Relaxed structures from a DFT study of the bcc W(110) / L12 Al3Sc(111) junction

They can include metastable forms and reference structures, such as a clean host or a free molecule. Learned potentials proposed many of the starting structures, and made any amorphous part.

The stack (45 Al, 15 Sc and 60 W atoms), relaxed in r2SCAN under constraints:
120
Lattice="5.6341 0 0 -2.8171 15.27 0 0 0 34" pbc="T T F"
W 0.939 1.272 6.5
W 3.756 1.272 6.5
W 0 3.817 6.5
W 2.817 3.817 6.5
W -0.939 6.362 6.5
W 1.878 6.362 6.5
W 0.939 8.907 6.5
W 3.756 8.907 6.5
W 0 11.452 6.5
W 2.817 11.452 6.5
W -0.939 13.997 6.5
W 1.878 13.997 6.5
W 0 0 8.732
W 2.817 0 8.732
W 1.878 2.545 8.732
W 4.695 2.545 8.732
W 0.939 5.09 8.732
W 3.756 5.09 8.732
W 0 7.635 8.732
W 2.817 7.635 8.732
W -0.939 10.18 8.732
W 1.878 10.18 8.732
W -1.878 12.725 8.732
W 0.939 12.725 8.732
W 0.941 1.274 10.958
W 3.755 1.279 10.962
W 0.003 3.823 10.975
W 2.817 3.82 10.973
W -0.942 6.361 10.977
W 1.878 6.36 10.979
W 0.937 8.9 10.969
W 3.753 8.904 10.967
W 0 11.448 10.962
W 2.814 11.45 10.961
W -0.937 13.994 10.957
W 1.878 13.997 10.956
W 1.874 2.544 13.195
W 4.705 2.547 13.184
W 0.938 5.084 13.218
W 3.761 5.097 13.221
W -0.009 7.631 13.2
W 2.814 7.636 13.202
W -0.936 10.177 13.179
W 1.878 10.187 13.185
W -1.882 12.72 13.177
W 0.939 12.723 13.178
W -2.815 15.264 13.163
W 0.001 15.262 13.161
W 3.765 1.239 15.347
W 0.942 1.242 15.375
W 2.785 3.757 15.405
W 1.901 6.392 15.437
W 0.942 8.934 15.391
W 3.754 8.929 15.401
W 0 11.476 15.397
W 2.83 11.452 15.39
W -0.941 14.006 15.375
W 1.88 13.991 15.388
W -0.022 3.802 15.491
W -0.962 6.352 15.456
Al 2.619 0.104 17.536
Al 1.288 2.624 17.626
Al 4.066 2.63 17.62
Al 2.228 10.015 17.573
Al -1.787 12.74 17.566
Al 1.018 12.709 17.561
Al 0.846 7.549 17.675
Al 3.669 7.585 17.702
Sc 5.428 0.081 17.801
Al -0.275 5.079 17.837
Sc -0.59 10.123 17.814
Sc 2.542 5.09 17.912
Sc 2.468 11.837 20.05
Al -0.291 1.715 20.131
Sc 2.527 1.679 20.089
Al 1.008 9.303 20.105
Al -0.362 11.877 20.082
Al -1.72 14.396 20.111
Al 1.078 14.398 20.055
Al 1.093 4.234 20.181
Al 3.916 4.225 20.176
Sc -0.392 6.773 20.166
Al 2.427 6.806 20.159
Al 3.802 9.288 20.166
Al 1.08 0.818 22.495
Al 3.897 0.819 22.486
Sc -0.335 3.364 22.497
Al 2.482 3.357 22.518
Al 1.049 5.917 22.522
Al 3.864 5.916 22.519
Al -0.373 8.472 22.515
Sc 2.439 8.467 22.492
Al -1.768 11.013 22.491
Al 1.052 11.012 22.479
Sc -0.334 13.55 22.453
Al 2.479 13.549 22.472
Al 1.059 2.518 24.872
Al 3.876 2.518 24.872
Al -0.35 5.063 24.872
Sc 2.467 5.063 24.872
Al 1.059 7.608 24.872
Al 3.876 7.608 24.872
Sc -0.35 10.153 24.872
Al 2.467 10.153 24.872
Al -1.758 12.698 24.872
Al 1.059 12.698 24.872
Al -0.35 15.243 24.872
Sc 2.467 15.243 24.872
Sc 2.467 1.669 27.235
Al 5.284 1.669 27.235
Al 1.059 4.214 27.235
Al 3.876 4.214 27.235
Sc -0.35 6.759 27.235
Al 2.467 6.759 27.235
Al 1.059 9.304 27.235
Al 3.876 9.304 27.235
Al -0.35 11.849 27.235
Sc 2.467 11.849 27.235
Al -1.758 14.394 27.235
Al 1.059 14.394 27.235

The stack (45 Al, 15 Sc and 60 W atoms), relaxed in r2SCAN under constraints:
120
Lattice="5.6341 0 0 -2.8171 15.27 0 0 0 34" pbc="T T F"
W 0.939 1.272 6.5
W 3.756 1.272 6.5
W 0 3.817 6.5
W 2.817 3.817 6.5
W -0.939 6.362 6.5
W 1.878 6.362 6.5
W 0.939 8.907 6.5
W 3.756 8.907 6.5
W 0 11.452 6.5
W 2.817 11.452 6.5
W -0.939 13.997 6.5
W 1.878 13.997 6.5
W 0 0 8.732
W 2.817 0 8.732
W 1.878 2.545 8.732
W 4.695 2.545 8.732
W 0.939 5.09 8.732
W 3.756 5.09 8.732
W 0 7.635 8.732
W 2.817 7.635 8.732
W -0.939 10.18 8.732
W 1.878 10.18 8.732
W -1.878 12.725 8.732
W 0.939 12.725 8.732
W 0.941 1.274 10.977
W 3.757 1.275 10.979
W -0.003 3.811 10.976
W 2.817 3.814 10.974
W -0.941 6.359 10.957
W 1.879 6.355 10.962
W 0.938 8.907 10.955
W 3.754 8.91 10.956
W 0.001 11.454 10.96
W 2.817 11.456 10.96
W -0.936 14.001 10.966
W 1.879 14.005 10.968
W 0.007 0.002 13.198
W 1.873 2.538 13.221
W 4.697 2.548 13.218
W 0.931 5.086 13.182
W 3.76 5.088 13.194
W -0.002 7.639 13.162
W 2.816 7.642 13.16
W -0.936 10.183 13.172
W 1.878 10.18 13.172
W -1.882 12.727 13.177
W 0.938 12.717 13.179
W 0.001 15.268 13.2
W 1.87 6.396 15.344
W 3.727 1.242 15.437
W 2.85 3.866 15.408
W -0.941 6.394 15.369
W 0.934 8.91 15.383
W 3.758 8.901 15.382
W -0.012 11.45 15.375
W 2.818 11.435 15.39
W -0.938 13.97 15.402
W 1.873 13.965 15.386
W 0.954 1.279 15.457
W 0.021 3.835 15.496
Al 3.044 7.519 17.537
Al 1.829 10.182 17.544
Al 4.857 0.088 17.649
Al 1.607 5.006 17.618
Al 4.384 5.012 17.629
Al -0.988 10.156 17.558
Al 0.622 12.863 17.562
Al 2.023 0.052 17.68
Al 0.338 2.569 17.836
Sc 0.238 7.545 17.821
Sc -2.198 12.763 17.83
Sc 3.157 2.537 17.936
Al 1.833 8.551 20.013
Al 3.217 10.918 20.041
Sc 0.391 11.083 20.016
Al 3.27 0.73 20.126
Sc 0.452 0.88 20.128
Al 1.709 3.464 20.146
Al 4.644 3.451 20.15
Al 0.334 5.811 20.089
Sc 3.153 5.975 20.067
Al -1.105 8.553 20.085
Al 1.814 13.642 20.06
Al -0.883 13.66 20.128
Sc 3.2 2.527 22.433
Al 1.782 5.093 22.442
Al 4.596 5.095 22.447
Sc 0.39 7.629 22.405
Al 3.205 7.649 22.423
Al -1.007 10.177 22.412
Al 1.8 10.179 22.41
Al 0.413 12.721 22.425
Sc 3.226 12.708 22.411
Al 0.384 2.554 22.458
Al -0.994 15.253 22.456
Al 1.825 15.257 22.463
Al 1.8 1.686 24.807
Al 4.617 1.686 24.807
Sc 0.391 4.231 24.807
Al 3.208 4.231 24.807
Al -1.017 6.776 24.807
Al 1.8 6.776 24.807
Al 0.391 9.321 24.807
Sc 3.208 9.321 24.807
Al -1.017 11.866 24.807
Al 1.8 11.866 24.807
Al -2.426 14.411 24.807
Sc 0.391 14.411 24.807
Sc 0.391 0.836 27.17
Al 3.208 0.836 27.17
Al 1.8 3.381 27.17
Al 4.617 3.381 27.17
Al 0.391 5.926 27.17
Sc 3.208 5.926 27.17
Al -1.017 8.471 27.17
Al 1.8 8.471 27.17
Sc 0.391 11.016 27.17
Al 3.208 11.016 27.17
Al -1.017 13.561 27.17
Al 1.8 13.561 27.17

The stack (45 Al, 15 Sc and 60 W atoms), relaxed in r2SCAN under constraints:
120
Lattice="5.6341 0 0 -2.8171 15.27 0 0 0 34" pbc="T T F"
W 0.939 1.272 6.5
W 3.756 1.272 6.5
W 0 3.817 6.5
W 2.817 3.817 6.5
W -0.939 6.362 6.5
W 1.878 6.362 6.5
W 0.939 8.907 6.5
W 3.756 8.907 6.5
W 0 11.452 6.5
W 2.817 11.452 6.5
W -0.939 13.997 6.5
W 1.878 13.997 6.5
W 0 0 8.732
W 2.817 0 8.732
W 1.878 2.545 8.732
W 4.695 2.545 8.732
W 0.939 5.09 8.732
W 3.756 5.09 8.732
W 0 7.635 8.732
W 2.817 7.635 8.732
W -0.939 10.18 8.732
W 1.878 10.18 8.732
W -1.878 12.725 8.732
W 0.939 12.725 8.732
W 0.937 1.27 10.977
W 3.756 1.269 10.979
W -0.002 3.813 10.966
W 2.817 3.81 10.968
W -0.94 6.36 10.959
W 1.878 6.358 10.96
W 0.942 8.904 10.955
W 3.758 8.907 10.956
W 0.002 11.455 10.958
W 2.817 11.459 10.962
W -0.936 14.003 10.976
W 1.879 14.001 10.975
W 0.004 0.007 13.222
W 1.87 2.542 13.2
W 4.693 2.546 13.201
W 0.943 5.087 13.178
W 3.756 5.097 13.179
W -0.003 7.631 13.173
W 2.817 7.634 13.173
W -0.937 10.174 13.163
W 1.879 10.172 13.159
W -1.87 12.728 13.182
W 0.934 12.725 13.195
W -0.003 15.266 13.219
W 2.825 11.417 15.343
W 3.784 1.301 15.439
W -0.002 3.844 15.402
W 2.821 3.85 15.386
W -0.927 6.365 15.375
W 1.878 6.379 15.392
W 0.938 8.913 15.382
W 3.762 8.905 15.384
W 0.001 11.419 15.369
W 1.845 13.947 15.407
W 0.922 1.266 15.458
W -0.963 13.978 15.497
Al 2.869 7.632 17.544
Al 1.656 10.294 17.535
Al 4.074 4.953 17.559
Al 0.05 7.656 17.556
Al 0.326 12.803 17.623
Al 3.1 12.808 17.616
Al -0.138 2.495 17.682
Al 2.661 2.458 17.65
Sc 1.262 5.05 17.831
Sc -1.171 10.269 17.822
Al -1.258 15.247 17.834
Sc 4.374 0.008 17.937
Sc 4.31 6.73 20.015
Al 1.483 6.894 20.041
Al 2.869 9.261 20.013
Sc 1.434 1.663 20.128
Al 4.251 1.813 20.126
Al -0.048 4.154 20.131
Al 2.889 4.172 20.058
Al 0.172 9.26 20.085
Sc 1.551 11.838 20.065
Al -1.264 12.002 20.09
Al -2.638 14.349 20.146
Al 0.062 14.362 20.147
Sc 4.319 0.015 22.432
Sc 1.477 5.104 22.411
Al 4.29 5.091 22.424
Al 0.075 7.635 22.411
Al 2.902 7.633 22.409
Sc -1.322 10.183 22.405
Al 1.496 10.163 22.421
Al 0.107 12.717 22.445
Al 2.92 12.718 22.44
Al 0.063 2.559 22.455
Al 2.877 2.555 22.462
Al -1.316 15.258 22.456
Al 0.085 0.855 24.804
Al 2.902 0.855 24.804
Al 1.493 3.4 24.804
Sc 4.31 3.4 24.804
Al 0.085 5.945 24.804
Al 2.902 5.945 24.804
Al -1.324 8.49 24.804
Sc 1.493 8.49 24.804
Al 0.085 11.035 24.804
Al 2.902 11.035 24.804
Sc -1.324 13.58 24.804
Al 1.493 13.58 24.804
Sc 1.493 1.705 27.167
Al 4.31 1.705 27.167
Al 0.085 4.25 27.167
Al 2.902 4.25 27.167
Al 1.493 6.795 27.167
Sc 4.31 6.795 27.167
Al 0.085 9.34 27.167
Al 2.902 9.34 27.167
Al -1.324 11.885 27.167
Sc 1.493 11.885 27.167
Al 0.085 14.43 27.167
Al 2.902 14.43 27.167

One of the parted halves (60 W atoms), relaxed in r2SCAN with the first 24 atoms held:
60
Lattice="5.6341 0 0 -2.8171 15.27 0 0 0 34" pbc="T T F"
W 0.939 1.272 6.5
W 3.756 1.272 6.5
W 0 3.817 6.5
W 2.817 3.817 6.5
W -0.939 6.362 6.5
W 1.878 6.362 6.5
W 0.939 8.907 6.5
W 3.756 8.907 6.5
W 0 11.452 6.5
W 2.817 11.452 6.5
W -0.939 13.997 6.5
W 1.878 13.997 6.5
W 0 0 8.732
W 2.817 0 8.732
W 1.878 2.545 8.732
W 4.695 2.545 8.732
W 0.939 5.09 8.732
W 3.756 5.09 8.732
W 0 7.635 8.732
W 2.817 7.635 8.732
W -0.939 10.18 8.732
W 1.878 10.18 8.732
W -1.878 12.725 8.732
W 0.939 12.725 8.732
W 0.939 1.272 10.962
W 3.756 1.272 10.962
W 0 3.817 10.962
W 2.817 3.817 10.962
W -0.939 6.362 10.962
W 1.878 6.362 10.962
W 0.939 8.907 10.962
W 3.756 8.907 10.962
W 0 11.452 10.962
W 2.817 11.452 10.962
W -0.939 13.997 10.962
W 1.878 13.997 10.962
W 0 -0.001 13.199
W 2.817 -0.001 13.199
W 1.878 2.545 13.199
W 4.695 2.545 13.199
W 0.939 5.09 13.199
W 3.756 5.089 13.199
W 0 7.634 13.199
W 2.817 7.634 13.199
W -0.94 10.179 13.199
W 1.878 10.179 13.199
W -1.879 12.724 13.199
W 0.939 12.724 13.199
W 0.939 1.272 15.343
W 3.756 1.272 15.342
W -0.001 3.817 15.342
W 2.816 3.817 15.342
W -0.939 6.362 15.342
W 1.878 6.362 15.342
W 0.938 8.906 15.343
W 3.755 8.906 15.343
W -0.001 11.451 15.342
W 2.816 11.451 15.342
W -0.939 13.997 15.342
W 1.878 13.996 15.342

One of the parted halves (45 Al and 15 Sc atoms), relaxed in r2SCAN with the first 24 atoms held:
60
Lattice="5.6341 0 0 -2.8171 15.27 0 0 0 34" pbc="T T F"
Al 1.059 2.518 24.872
Al 3.876 2.518 24.872
Al -0.35 5.063 24.872
Sc 2.467 5.063 24.872
Al 1.059 7.608 24.872
Al 3.876 7.608 24.872
Sc -0.35 10.153 24.872
Al 2.467 10.153 24.872
Al -1.758 12.698 24.872
Al 1.059 12.698 24.872
Al -0.35 15.243 24.872
Sc 2.467 15.243 24.872
Sc 2.467 1.669 27.235
Al 5.284 1.669 27.235
Al 1.059 4.214 27.235
Al 3.876 4.214 27.235
Sc -0.35 6.759 27.235
Al 2.467 6.759 27.235
Al 1.059 9.304 27.235
Al 3.876 9.304 27.235
Al -0.35 11.849 27.235
Sc 2.467 11.849 27.235
Al -1.758 14.394 27.235
Al 1.059 14.394 27.235
Al 1.045 2.562 17.639
Al 3.891 2.559 17.635
Al 1.074 7.649 17.636
Al 3.862 7.651 17.64
Al -1.743 12.739 17.635
Al 1.045 12.742 17.639
Al -0.347 5.043 17.667
Al 2.47 10.133 17.667
Al -0.346 15.222 17.667
Sc 5.286 0.004 17.799
Sc 2.469 5.094 17.799
Sc -0.349 10.184 17.799
Al 5.284 1.713 20.094
Al 1.042 4.214 20.091
Al 3.893 4.214 20.092
Al 2.467 6.803 20.094
Al 1.076 9.304 20.092
Al 3.859 9.303 20.091
Al -0.35 11.893 20.094
Al -1.741 14.394 20.092
Al 1.042 14.393 20.091
Sc 2.467 1.681 20.155
Sc -0.35 6.771 20.156
Sc 2.467 11.861 20.155
Al 1.055 0.826 22.499
Al 3.879 0.826 22.499
Sc -0.35 3.373 22.485
Al 2.467 3.378 22.498
Al 1.062 5.916 22.499
Al 3.872 5.916 22.499
Al -0.35 8.468 22.498
Sc 2.467 8.463 22.485
Al -1.755 11.006 22.499
Al 1.055 11.006 22.499
Sc -0.35 13.553 22.485
Al 2.467 13.558 22.498
